Relaxed point defects in Ba3Ga2N4 (Pnna)

Each is one defect in a periodic cell, named by the atoms that it adds and removes. Nearby atoms may have rearranged, and its site needn't be the most stable one. Unless it was free, the lattice is the bulk crystal's, which may come from another functional.

One interstitial N atom (Ba24Ga16N33, charge -2, atomic moments summing to 0.7 μB), loosely relaxed in r2SCAN:
73
Lattice="-6.2092 0 -10.0635 -6.2092 0 10.0635 -6.2092 10.4907 0" pbc="T T T"
Ba -9.926 6.841 -9.232
N -8.413 4.637 -8.887
N -7.166 1.477 -8.675
Ga -8.264 2.894 -7.827
N -12.463 9.434 -6.763
N -7.013 3.776 -6.436
N -8.424 6.779 -6.345
Ba -10.599 4.968 -6.104
Ba -5.636 1.569 -5.954
Ba -10.051 8.729 -5.864
Ba -8.725 1.529 -4.311
Ba -13.216 8.837 -4.2
Ba -7.635 5.198 -4.134
N -11.511 6.784 -3.809
N -10.175 3.662 -3.712
N -6.155 0.992 -3.3
N -15.738 9.495 -3.318
N -9.511 9.52 -3.303
Ga -10.796 5.266 -2.772
Ga -11.403 2.63 -2.48
Ga -5.237 2.598 -2.534
Ga -10.355 7.875 -2.544
Ga -10.921 0.004 -2.278
Ga -10.942 10.474 -2.272
N -6.065 4.247 -1.791
N -9.353 6.29 -1.845
N -12.18 4.293 -1.695
N -11.58 8.895 -1.295
N -10.257 1.523 -1.215
N -4.089 1.527 -1.247
Ba -8.594 3.576 -0.968
Ba -13.98 10.448 -0.95
Ba -1.642 0.03 -0.924
Ba -6.852 6.844 -0.82
Ba -13.058 6.772 -0.711
Ba -11.678 3.482 0.823
Ba -5.482 3.511 0.832
Ba -9.877 6.899 0.805
Ba -17.189 10.314 0.966
N -8.155 8.843 1.136
Ba -4.626 0.112 1.159
N -7.181 1.551 1.221
N -14.665 8.955 1.305
N -9.089 4.32 1.603
N -6.167 6.181 1.8
N -12.184 6.602 2.032
Ga -7.909 0.071 2.304
Ga -8.348 2.662 2.428
Ga -7.79 10.37 2.375
Ga -7.1 7.818 2.523
N -3.84 2.536 2.633
Ga -13.444 8.005 2.621
Ga -7.656 5.231 2.702
Ga -13.663 5.43 2.665
N -9.379 1.116 3.161
N -3.059 0.271 3.533
N -12.817 9.641 3.489
N -8.33 6.777 3.723
N -7.252 3.657 3.796
Ba -10.642 5.035 4.002
Ba -5.615 1.562 4.216
Ba -10.265 8.515 4.201
Ba -8.706 1.59 5.79
Ba -7.604 5.265 5.938
Ba -13.195 8.838 6.056
N -10.2 3.643 6.314
N -11.524 6.758 6.27
N -6.194 1.046 6.907
Ga -10.838 5.231 7.287
Ga -10.329 7.858 7.519
N -9.385 6.259 8.231
N -11.57 8.897 8.729
Ba -8.565 3.586 8.932

One interstitial Ba atom (Ba25Ga16N32, charge +2), loosely relaxed in r2SCAN:
73
Lattice="-6.2092 0 -10.0635 -6.2092 0 10.0635 -6.2092 10.4907 0" pbc="T T T"
Ba -10.019 7.03 -9.199
N -7.119 1.516 -8.757
N -9.17 4.08 -8.337
Ga -7.73 5.255 -7.463
Ga -8.066 2.664 -7.373
N -12.479 9.448 -6.806
N -8.962 1.059 -6.556
N -6.89 3.82 -6.396
N -8.553 6.707 -6.428
Ba -10.842 5.214 -6.011
Ba -5.433 1.66 -5.843
Ba -9.997 8.853 -5.85
Ba -7.747 5.274 -4.154
Ba -13.086 8.869 -4.148
Ba -8.566 1.6 -4.038
N -11.497 6.766 -3.817
N -10.185 3.67 -3.749
N -6.026 1.037 -3.296
N -9.423 9.458 -3.287
N -15.615 9.507 -3.228
Ga -10.84 5.241 -2.774
Ga -5.143 2.65 -2.571
Ga -10.325 7.847 -2.578
Ga -11.404 2.624 -2.491
Ga -4.621 0.004 -2.335
Ga -10.834 0.011 -2.232
N -6.095 4.241 -1.827
N -9.404 6.253 -1.81
N -12.223 4.264 -1.709
N -3.792 1.564 -1.481
N -11.676 8.932 -1.498
N -10.22 1.573 -1.211
Ba -8.633 3.611 -1.045
Ba -13.117 6.806 -0.961
Ba -6.868 6.943 -1.024
Ba -7.731 0.111 -0.923
Ba -7.732 10.43 -0.922
Ba -5.78 3.995 0.805
Ba -9.744 6.54 0.839
Ba -11.653 3.5 0.859
Ba -10.827 0.016 1.03
Ba -11.435 9.182 1.047
Ba -3.963 1.506 1.094
N -14.507 8.998 1.27
N -6.806 1.512 1.428
N -8.616 8.992 1.402
N -9.008 4.181 1.671
N -6.441 6.326 1.682
N -12.482 6.394 1.706
Ga -7.721 0.033 2.398
Ga -7.712 10.466 2.395
Ga -8.191 2.611 2.542
Ga -7.258 7.894 2.537
Ga -13.548 7.841 2.64
Ga -7.739 5.258 2.816
N -9.162 1.046 3.265
N -12.67 9.429 3.486
N -7.073 3.716 3.809
N -8.408 6.805 3.792
Ba -10.837 5.31 4.076
Ba -5.451 1.682 4.276
Ba -10 8.852 4.268
Ba -8.577 1.653 5.921
Ba -7.742 5.277 5.971
Ba -13.095 8.918 6.009
N -10.171 3.743 6.274
N -11.505 6.839 6.329
N -6.057 0.996 6.827
Ga -10.865 5.266 7.303
Ga -10.283 7.887 7.582
N -9.476 6.241 8.372
N -11.456 8.948 8.863
Ba -8.559 3.742 9.072

One interstitial Ba atom (Ba25Ga16N32, charge +1, atomic moments summing to 0.5 μB), loosely relaxed in r2SCAN:
73
Lattice="-6.2092 0 -10.0635 -6.2092 0 10.0635 -6.2092 10.4907 0" pbc="T T T"
Ba -10.022 7.009 -9.197
N -7.117 1.529 -8.785
N -9.171 4.113 -8.33
Ga -7.733 5.258 -7.461
Ga -8.076 2.675 -7.396
N -12.457 9.45 -6.819
N -8.885 1.081 -6.535
N -6.883 3.828 -6.41
N -8.576 6.691 -6.413
Ba -10.829 5.148 -5.99
Ba -5.447 1.678 -5.838
Ba -10.004 8.842 -5.833
Ba -7.734 5.261 -4.152
Ba -13.106 8.861 -4.158
Ba -8.575 1.596 -4.027
N -11.481 6.768 -3.827
N -10.14 3.691 -3.714
N -6.039 1.055 -3.304
N -9.414 9.462 -3.294
N -15.629 9.503 -3.248
Ga -10.821 5.26 -2.76
Ga -5.13 2.654 -2.582
Ga -10.331 7.865 -2.575
Ga -11.388 2.634 -2.498
Ga -4.623 0.016 -2.355
Ga -10.833 0.016 -2.236
N -6.067 4.234 -1.799
N -9.399 6.281 -1.793
N -12.213 4.271 -1.71
N -3.761 1.573 -1.541
N -11.697 8.952 -1.54
N -10.203 1.574 -1.217
Ba -8.614 3.609 -1.015
Ba -6.852 6.922 -1.018
Ba -7.704 0.101 -0.923
Ba -13.102 6.811 -0.942
Ba -7.747 10.425 -0.926
Ba -11.651 3.517 0.866
Ba -5.744 3.957 0.85
Ba -9.718 6.555 0.858
Ba -10.828 0.019 1.017
Ba -3.997 1.414 1.094
Ba -11.453 9.106 1.091
N -14.54 8.986 1.272
N -6.861 1.513 1.413
N -8.59 8.998 1.409
N -9.024 4.193 1.69
N -6.441 6.314 1.686
N -12.502 6.393 1.725
Ga -7.762 0.029 2.387
Ga -7.684 10.479 2.385
Ga -8.217 2.615 2.54
Ga -7.237 7.894 2.539
Ga -13.585 7.837 2.661
Ga -7.732 5.256 2.831
N -9.199 1.056 3.25
N -12.768 9.427 3.525
N -7.076 3.698 3.812
N -8.385 6.817 3.809
Ba -10.847 5.375 4.075
Ba -5.456 1.586 4.18
Ba -9.995 8.936 4.178
Ba -8.56 1.666 5.904
Ba -7.734 5.264 5.992
Ba -13.092 8.923 6.034
N -10.189 3.756 6.235
N -11.534 6.83 6.355
N -6.04 1.015 6.814
Ga -10.854 5.261 7.306
Ga -10.284 7.888 7.571
N -9.464 6.248 8.36
N -11.462 8.951 8.854
Ba -8.57 3.716 9.123

One interstitial Ga atom (Ba24Ga17N32, charge +3), loosely relaxed in r2SCAN:
73
Lattice="-6.2092 0 -10.0635 -6.2092 0 10.0635 -6.2092 10.4907 0" pbc="T T T"
Ba -9.938 6.91 -9.198
N -7.104 1.577 -8.781
N -9.04 4.333 -8.288
Ga -8.258 2.669 -7.494
Ga -7.664 5.32 -7.258
N -12.534 9.561 -6.715
N -6.978 3.71 -6.305
N -8.302 6.852 -6.184
Ba -9.968 8.927 -6.029
Ba -5.555 1.593 -5.897
Ba -10.762 5.388 -5.863
Ba -13.177 8.699 -4.24
Ba -8.683 1.601 -4.063
Ba -7.71 5.13 -4.018
N -10.317 3.667 -3.78
N -11.569 6.751 -3.692
N -15.834 9.419 -3.415
N -9.567 9.557 -3.393
N -6.239 1.118 -2.889
Ga -5.001 2.658 -2.791
Ga -10.836 5.219 -2.686
Ga -10.333 7.844 -2.569
Ga -11.444 2.599 -2.458
Ga -10.922 10.404 -2.253
N -9.365 6.262 -1.815
N -12.218 4.231 -1.618
N -5.975 3.898 -1.548
N -10.19 1.468 -1.367
N -4.138 1.502 -1.155
N -11.491 8.864 -1.245
Ba -14.287 10.017 -1.084
Ba -7.813 10.431 -0.953
Ga -6.069 1.904 -0.836
Ba -8.721 3.574 -0.828
Ba -13.034 6.751 -0.832
Ba -6.869 6.83 -0.816
N -7.029 1.563 0.789
Ba -9.96 6.89 0.804
Ba -10.953 0.057 0.9
Ba -11.72 3.668 0.994
Ba -10.842 10.329 1.039
Ba -5.412 3.861 1.271
N -8.382 8.948 1.325
N -14.651 8.961 1.336
N -9.145 4.386 1.737
N -6.257 6.334 1.83
N -12.449 6.352 1.843
Ga -7.746 0.097 2.144
Ga -1.55 0.042 2.319
Ga -8.37 2.789 2.508
Ga -7.171 7.932 2.555
Ga -13.393 7.951 2.556
Ga -7.725 5.354 2.783
N -9.166 1.141 3.034
N -2.944 1.047 3.331
N -12.598 9.667 3.281
N -7.035 3.69 3.636
N -8.314 6.845 3.887
Ba -10.823 5.353 4.127
Ba -10.013 8.9 4.098
Ba -5.449 1.673 4.277
Ba -8.569 1.516 5.75
Ba -13.178 8.731 5.875
Ba -7.621 5.084 6.022
N -10.056 3.711 6.271
N -11.671 6.632 6.511
N -6.211 1.014 6.826
Ga -10.762 5.196 7.433
Ga -10.409 7.818 7.531
Ga -10.984 10.455 7.702
N -9.398 6.245 8.344
N -11.537 8.916 8.801
Ba -8.579 3.516 9.314

One interstitial Ga atom (Ba24Ga17N32, charge +1), loosely relaxed in r2SCAN:
73
Lattice="-6.2092 0 -10.0635 -6.2092 0 10.0635 -6.2092 10.4907 0" pbc="T T T"
Ba -9.993 6.948 -9.13
N -7.176 1.607 -8.807
N -9.112 4.312 -8.279
Ga -8.29 2.671 -7.463
Ga -7.716 5.314 -7.282
N -12.466 9.515 -6.855
N -7.039 3.759 -6.292
N -8.337 6.857 -6.222
Ba -5.455 1.666 -6.116
Ba -10.822 5.334 -5.894
Ba -9.937 8.947 -5.878
Ba -13.083 8.818 -4.297
Ba -7.784 5.204 -4.03
Ba -8.482 1.611 -3.947
N -11.498 6.786 -3.752
N -5.717 0.928 -3.692
N -10.238 3.663 -3.746
N -15.76 9.423 -3.345
N -9.335 9.443 -3.162
Ga -5.109 2.595 -2.806
Ga -10.88 5.214 -2.717
Ga -11.456 2.593 -2.515
Ga -10.323 7.838 -2.491
Ga -10.889 10.414 -2.35
Ga -17.145 10.475 -2.333
N -6.076 4.012 -1.687
N -12.328 4.208 -1.734
N -9.511 6.218 -1.669
N -11.639 8.904 -1.354
N -10.281 1.514 -1.29
N -4.313 1.522 -1.193
Ba -14.299 9.856 -1.042
Ba -7.734 10.466 -0.956
Ba -13.033 6.701 -0.858
Ba -6.943 6.878 -0.881
Ga -6.398 1.805 -0.841
Ba -8.798 3.632 -0.802
Ba -10.865 0.046 0.94
Ba -11.779 3.653 0.916
Ba -9.976 6.858 0.933
Ba -10.852 10.338 0.973
Ba -5.44 3.892 1.131
N -6.865 1.647 1.288
N -8.423 8.973 1.29
N -14.676 8.992 1.414
N -6.357 6.308 1.723
N -9.192 4.278 1.833
N -12.512 6.306 1.776
Ga -1.54 0.043 2.301
Ga -7.664 0.074 2.27
Ga -8.212 2.709 2.54
Ga -7.186 7.922 2.486
Ga -13.39 7.919 2.552
Ga -7.754 5.321 2.784
N -9.044 1.08 3.244
N -12.482 9.539 3.269
N -2.869 1.028 3.417
N -6.996 3.771 3.734
N -8.362 6.87 3.806
Ba -9.966 8.953 4.135
Ba -5.41 1.686 4.222
Ba -10.872 5.326 4.157
Ba -8.596 1.573 5.843
Ba -13.08 8.814 5.854
Ba -7.736 5.205 6.029
N -10.061 3.755 6.368
N -11.646 6.692 6.499
N -6.137 0.975 6.757
Ga -10.844 5.198 7.474
Ga -10.388 7.821 7.573
N -9.447 6.252 8.428
N -11.504 8.941 8.842
Ba -8.671 3.49 9.273

One interstitial Ga atom (Ba24Ga17N32, charge +2, atomic moments summing to 0.6 μB), loosely relaxed in r2SCAN:
73
Lattice="-6.2092 0 -10.0635 -6.2092 0 10.0635 -6.2092 10.4907 0" pbc="T T T"
Ba -9.977 6.967 -9.132
N -7.165 1.603 -8.812
N -9.073 4.331 -8.286
Ga -8.281 2.678 -7.47
Ga -7.699 5.328 -7.268
N -12.48 9.535 -6.831
N -7.031 3.754 -6.286
N -8.33 6.875 -6.217
Ba -5.469 1.657 -6.101
Ba -10.811 5.379 -5.859
Ba -9.948 8.95 -5.916
Ba -13.113 8.778 -4.282
Ba -8.529 1.621 -4.008
Ba -7.779 5.192 -4.014
N -10.262 3.665 -3.758
N -11.522 6.769 -3.721
N -5.842 0.915 -3.618
N -15.771 9.381 -3.349
N -9.372 9.454 -3.216
Ga -5.111 2.554 -2.851
Ga -10.879 5.206 -2.697
Ga -11.445 2.585 -2.503
Ga -10.323 7.827 -2.497
Ga -10.909 10.388 -2.359
Ga -17.145 10.453 -2.349
N -12.301 4.199 -1.691
N -9.479 6.212 -1.693
N -6.087 3.876 -1.625
N -10.217 1.487 -1.34
N -11.611 8.89 -1.335
N -4.31 1.489 -1.195
Ba -14.243 9.998 -1.077
Ba -7.757 10.45 -0.974
Ba -13.063 6.736 -0.857
Ba -6.935 6.881 -0.851
Ba -8.786 3.612 -0.814
Ga -6.203 1.955 -0.742
Ba -10.884 0.061 0.923
Ba -9.977 6.864 0.914
Ba -11.775 3.665 0.96
Ba -10.846 10.302 0.987
N -6.918 1.669 1.135
Ba -5.405 3.955 1.249
N -14.631 9 1.343
N -8.418 8.969 1.297
N -9.187 4.32 1.806
N -12.494 6.331 1.797
N -6.339 6.329 1.761
Ga -7.68 0.088 2.218
Ga -1.544 0.049 2.298
Ga -8.251 2.743 2.505
Ga -13.385 7.943 2.546
Ga -7.185 7.937 2.507
Ga -7.759 5.341 2.794
N -9.054 1.105 3.171
N -12.515 9.594 3.271
N -2.889 1.037 3.393
N -7.005 3.752 3.698
N -8.355 6.871 3.835
Ba -9.978 8.94 4.124
Ba -5.416 1.692 4.224
Ba -10.867 5.33 4.157
Ba -8.579 1.556 5.813
Ba -13.097 8.772 5.873
Ba -7.712 5.168 6.037
N -10.082 3.717 6.359
N -11.677 6.637 6.551
N -6.144 0.975 6.767
Ga -10.837 5.154 7.485
Ga -10.396 7.791 7.589
N -9.472 6.201 8.445
N -11.518 8.934 8.838
Ba -8.663 3.48 9.291

N in place of one Ba atom (Ba23Ga16N33, charge +1), loosely relaxed in r2SCAN:
72
Lattice="-6.2092 0 -10.0635 -6.2092 0 10.0635 -6.2092 10.4907 0" pbc="T T T"
Ba -10.082 7.15 -9.303
N -7.217 1.61 -8.793
N -9.192 4.344 -8.354
Ga -8.389 2.684 -7.575
Ga -7.779 5.286 -7.327
N -12.763 9.533 -6.599
N -7.172 3.678 -6.299
N -8.375 6.849 -6.275
Ba -10.081 8.962 -6.162
Ba -5.471 1.536 -6.123
Ba -10.827 5.272 -6.011
Ba -8.513 1.606 -4.369
Ba -7.709 5.154 -4.076
Ba -13.082 8.819 -4.094
N -11.524 6.701 -3.72
N -10.066 3.621 -3.56
N -6.06 1.009 -3.37
N -9.516 9.452 -3.411
N -15.645 9.573 -3.323
Ga -11.575 2.789 -2.743
Ga -10.796 5.261 -2.656
Ga -10.329 7.863 -2.555
Ga -5.2 2.598 -2.541
Ga -10.863 10.479 -2.358
N -12.247 4.207 -1.681
N -6.094 4.239 -1.731
N -9.403 6.256 -1.712
N -11.573 8.933 -1.353
N -3.99 1.52 -1.317
Ba -8.57 3.57 -0.865
Ba -6.93 6.849 -0.853
Ba -13.928 10.384 -0.932
Ba -13.099 6.861 -0.812
Ba -7.596 10.462 -0.838
N -10.197 1.217 0.124
N -10.804 0.559 0.82
Ba -5.488 3.651 0.906
Ba -9.982 6.845 0.891
Ba -10.838 10.477 0.891
Ba -11.787 3.635 0.964
N -7.131 1.546 1.203
N -14.397 8.88 1.182
N -8.467 8.954 1.324
N -9.125 4.214 1.683
N -12.479 6.203 1.791
N -6.31 6.32 1.786
Ga -13.952 10.468 2.244
Ga -1.6 0.042 2.306
Ga -8.252 2.61 2.517
Ga -13.34 7.851 2.509
Ga -7.261 7.901 2.565
Ga -7.725 5.25 2.713
N -3.101 1.07 3.209
N -12.512 9.492 3.302
N -9.012 0.994 3.389
N -7.018 3.709 3.713
N -8.466 6.748 3.737
Ba -5.592 1.523 4.112
Ba -10.833 5.165 4.065
Ba -9.984 8.843 4.115
Ba -13.3 8.649 5.751
Ba -8.648 1.573 5.979
Ba -7.787 5.3 5.962
N -11.483 6.734 6.221
N -10.163 3.684 6.358
N -6.037 1.091 6.932
Ga -10.859 5.221 7.337
Ga -10.341 7.806 7.45
Ga -11.006 10.293 7.514
N -9.435 6.278 8.304
N -11.628 8.873 8.567
Ba -8.652 3.598 9.21

N in place of one Ba atom (Ba23Ga16N33, charge -1, atomic moments summing to 1.3 μB), loosely relaxed in r2SCAN:
72
Lattice="-6.2092 0 -10.0635 -6.2092 0 10.0635 -6.2092 10.4907 0" pbc="T T T"
Ba -10.079 7.168 -9.307
N -7.509 1.926 -9.193
N -6.692 1.077 -8.654
N -9.223 4.395 -8.324
Ga -8.481 2.799 -7.466
N -7.045 3.649 -6.453
N -12.777 9.412 -6.439
N -8.359 6.792 -6.276
Ba -10.057 8.914 -6.08
Ba -10.82 5.323 -6.04
Ba -5.489 1.492 -5.949
Ba -7.674 5.19 -4.187
Ba -8.628 1.517 -4.137
Ba -13.141 8.834 -3.904
N -10.165 3.689 -3.818
N -11.525 6.759 -3.741
N -9.512 9.498 -3.387
N -6.099 1.033 -3.252
N -15.733 9.524 -3.336
Ga -10.793 5.236 -2.76
Ga -11.372 2.635 -2.575
Ga -10.29 7.856 -2.579
Ga -5.153 2.624 -2.508
Ga -10.929 0.009 -2.254
Ga -4.67 0 -2.275
N -9.322 6.25 -1.839
N -12.164 4.24 -1.684
N -5.965 4.287 -1.732
N -10.121 1.589 -1.394
N -3.958 1.543 -1.278
N -11.45 8.892 -1.273
Ba -8.465 3.63 -1.049
Ba -6.839 6.771 -0.875
Ba -7.721 10.291 -0.891
Ba -13.029 6.818 -0.786
Ba -14.245 10.461 -0.779
Ba -11.313 3.138 0.686
Ba -9.948 6.779 0.836
Ba -5.464 3.58 0.874
Ba -10.944 10.413 0.956
N -7.016 1.498 1.313
N -14.482 8.902 1.327
N -8.521 8.91 1.44
N -9.014 4.204 1.599
N -12.407 6.299 1.811
N -6.289 6.322 1.787
Ga -13.961 10.481 2.359
Ga -8.206 2.595 2.494
Ga -7.874 10.34 2.545
Ga -13.881 5.295 2.647
Ga -7.268 7.82 2.638
Ga -13.349 7.879 2.591
Ga -7.684 5.21 2.681
N -2.984 1.114 3.202
N -9.109 1.045 3.356
N -12.535 9.513 3.399
N -6.997 3.691 3.696
N -8.477 6.653 3.738
Ba -10.769 5.048 3.955
Ba -5.511 1.586 4.202
Ba -10.094 8.657 4.224
Ba -13.179 8.811 5.919
Ba -8.631 1.566 5.964
Ba -7.689 5.204 5.956
N -11.454 6.757 6.168
N -10.153 3.68 6.315
N -6.131 1.036 6.827
Ga -10.788 5.266 7.263
Ga -10.35 7.88 7.462
N -9.391 6.326 8.268
N -11.64 8.871 8.631
Ba -8.601 3.688 9.158

N in place of one Ba atom (Ba23Ga16N33, charge -3), loosely relaxed in r2SCAN:
72
Lattice="-6.2092 0 -10.0635 -6.2092 0 10.0635 -6.2092 10.4907 0" pbc="T T T"
Ba -10.168 7.317 -9.33
N -7.588 2.003 -9.184
N -6.606 1.079 -8.56
N -9.37 4.405 -8.208
Ga -8.444 2.714 -7.56
Ga -7.769 5.26 -7.399
N -12.65 9.281 -6.499
N -7.107 3.651 -6.399
N -8.339 6.817 -6.255
Ba -5.439 1.512 -6.075
Ba -10.894 5.369 -6.06
Ba -9.994 8.925 -6.043
Ba -8.564 1.593 -4.179
Ba -7.74 5.19 -4.184
Ba -13.111 8.849 -3.974
N -10.18 3.716 -3.851
N -11.547 6.768 -3.711
N -9.484 9.453 -3.354
N -6.069 0.99 -3.332
N -15.658 9.492 -3.336
Ga -10.853 5.22 -2.764
Ga -11.361 2.617 -2.625
Ga -5.195 2.616 -2.565
Ga -10.314 7.848 -2.532
Ga -17.047 10.483 -2.286
Ga -10.865 10.475 -2.293
N -12.257 4.186 -1.782
N -6.059 4.269 -1.787
N -9.417 6.214 -1.763
N -10.073 1.593 -1.455
N -4.016 1.566 -1.335
N -11.489 8.91 -1.259
Ba -8.547 3.654 -0.952
Ba -6.915 6.849 -0.968
Ba -13.069 6.8 -0.804
Ba -14.134 10.478 -0.797
Ba -7.502 10.464 -0.727
Ba -11.435 3.025 0.687
Ba -4.539 0.064 0.922
Ba -5.516 3.663 0.858
Ba -10.002 6.811 0.874
N -6.993 1.514 1.332
N -14.469 8.909 1.3
N -8.51 8.904 1.441
N -9.112 4.141 1.717
N -6.404 6.247 1.676
N -12.496 6.229 1.761
Ga -13.876 10.453 2.349
Ga -7.707 10.364 2.498
Ga -8.201 2.566 2.559
Ga -13.346 7.845 2.552
Ga -7.273 7.781 2.59
Ga -7.76 5.183 2.703
N -2.929 1.017 3.297
N -12.447 9.454 3.335
N -8.962 0.978 3.465
N -6.984 3.704 3.722
N -8.498 6.656 3.741
Ba -10.89 5.122 3.968
Ba -5.47 1.605 4.16
Ba -9.991 8.789 4.164
Ba -13.12 8.862 5.908
Ba -7.756 5.195 5.98
Ba -8.604 1.574 6.07
N -11.5 6.772 6.234
N -10.186 3.698 6.283
N -6.047 0.985 6.754
Ga -10.827 5.251 7.288
Ga -10.314 7.865 7.458
N -9.428 6.298 8.307
N -11.534 8.881 8.674
Ba -8.633 3.643 9.305

N in place of one Ba atom (Ba23Ga16N33, charge -5), loosely relaxed in r2SCAN:
72
Lattice="-6.2092 0 -10.0635 -6.2092 0 10.0635 -6.2092 10.4907 0" pbc="T T T"
N -7.352 1.463 -8.885
N -9.42 3.976 -8.141
Ga -8.401 2.444 -7.484
Ga -7.901 5.041 -7.379
N -12.513 9.414 -6.791
N -7.24 3.55 -6.257
N -8.309 6.673 -6.279
Ba -10.843 5.42 -6.118
Ba -9.832 8.873 -6.083
Ba -5.715 1.515 -5.819
Ba -8.721 1.604 -4.16
Ba -13.083 8.873 -4.161
Ba -7.723 5.215 -4.129
N -10.253 3.705 -3.753
N -11.676 6.763 -3.708
N -9.589 9.453 -3.36
N -15.595 9.442 -3.193
N -6.231 0.998 -3.099
Ga -10.968 5.234 -2.73
Ga -11.456 2.601 -2.538
Ga -5.229 2.618 -2.531
Ga -10.418 7.851 -2.53
Ga -17.083 10.462 -2.336
Ga -10.904 10.487 -2.289
N -12.387 4.169 -1.783
N -6.076 4.255 -1.753
N -9.463 6.259 -1.817
N -3.907 1.589 -1.41
N -10.229 1.511 -1.292
N -11.546 8.941 -1.245
Ba -8.66 3.709 -1.051
Ba -1.523 0.025 -1.042
Ba -7.749 0.116 -0.869
Ba -13.486 7.032 -0.728
Ba -6.756 6.839 -0.649
Ba -10.184 6.945 0.794
Ba -11.624 3.289 0.856
Ba -5.625 3.686 0.889
Ba -4.441 0.105 0.953
Ba -16.995 10.103 0.961
N -8.242 8.796 1.155
N -14.591 8.818 1.265
N -6.962 1.429 1.381
N -8.954 4.4 1.401
N -12.738 5.86 1.556
N -6.221 6.193 1.897
Ga -8.443 2.538 2.329
Ga -13.555 10.172 2.297
Ga -7.727 10.353 2.253
Ga -13.397 7.576 2.374
Ga -7.166 7.778 2.543
N -11.951 8.883 2.543
N -10.127 1.772 2.607
Ga -7.769 5.209 2.701
N -2.922 0.775 3.379
N -7.361 3.602 3.755
N -8.405 6.74 3.759
Ba -10.829 5.013 3.888
N -7.784 0.005 4.09
Ba -5.623 1.649 4.118
Ba -9.981 8.714 4.229
Ba -8.675 1.62 5.775
Ba -13.187 8.834 5.874
Ba -7.78 5.201 5.982
N -10.455 3.635 6.124
N -11.463 6.76 6.113
N -6.061 1 6.735
Ga -10.913 5.213 7.189
Ga -10.372 7.81 7.492
N -9.493 6.163 8.166
N -11.695 8.912 8.567
Ba -8.703 3.727 9.355

N in place of one Ba atom (Ba23Ga16N33, charge -2, atomic moments summing to 0.7 μB), loosely relaxed in r2SCAN:
72
Lattice="-6.2092 0 -10.0635 -6.2092 0 10.0635 -6.2092 10.4907 0" pbc="T T T"
Ba -10.075 7.159 -9.307
N -7.466 2.06 -9.109
N -6.691 1.069 -8.577
N -9.268 4.447 -8.313
Ga -8.503 2.768 -7.539
Ga -7.705 5.291 -7.399
N -7.13 3.656 -6.399
N -12.777 9.38 -6.42
N -8.378 6.818 -6.257
Ba -10.076 8.915 -6.085
Ba -5.532 1.496 -5.995
Ba -10.817 5.301 -6.039
Ba -8.606 1.562 -4.182
Ba -7.678 5.214 -4.181
Ba -13.147 8.822 -3.912
N -10.158 3.702 -3.825
N -11.532 6.755 -3.731
N -15.729 9.504 -3.378
N -9.515 9.49 -3.388
N -6.091 1.03 -3.261
Ga -10.799 5.235 -2.755
Ga -11.358 2.637 -2.604
Ga -10.3 7.857 -2.569
Ga -5.149 2.62 -2.508
Ga -17.109 10.488 -2.306
Ga -10.874 10.484 -2.278
N -9.331 6.254 -1.827
N -12.154 4.22 -1.692
N -5.969 4.286 -1.724
N -10.069 1.564 -1.47
N -3.957 1.534 -1.281
N -11.482 8.892 -1.276
Ba -8.475 3.636 -1.05
Ba -6.855 6.81 -0.874
Ba -13.011 6.777 -0.769
Ba -14.21 10.448 -0.805
Ba -7.611 10.409 -0.815
Ba -11.232 2.868 0.648
Ba -5.46 3.597 0.877
Ba -9.956 6.767 0.854
Ba -10.9 10.427 0.949
N -7.024 1.505 1.3
N -14.5 8.913 1.329
N -8.517 8.911 1.442
N -9.014 4.212 1.602
N -12.427 6.314 1.847
N -6.301 6.323 1.78
Ga -7.765 0.002 2.349
Ga -8.206 2.606 2.49
Ga -7.837 10.378 2.536
Ga -7.277 7.823 2.641
Ga -13.37 7.89 2.604
Ga -7.691 5.216 2.684
N -3.028 1.083 3.226
N -9.125 1.064 3.343
N -12.561 9.53 3.409
N -7 3.695 3.696
N -8.494 6.646 3.741
Ba -10.797 5.037 3.938
Ba -5.516 1.593 4.182
Ba -10.088 8.672 4.18
Ba -13.183 8.799 5.937
Ba -8.634 1.569 5.973
Ba -7.696 5.199 5.958
N -11.466 6.744 6.187
N -10.147 3.679 6.318
N -6.121 1.036 6.808
Ga -10.784 5.257 7.279
Ga -10.341 7.868 7.447
N -9.37 6.326 8.261
N -11.618 8.88 8.619
Ba -8.563 3.653 9.213
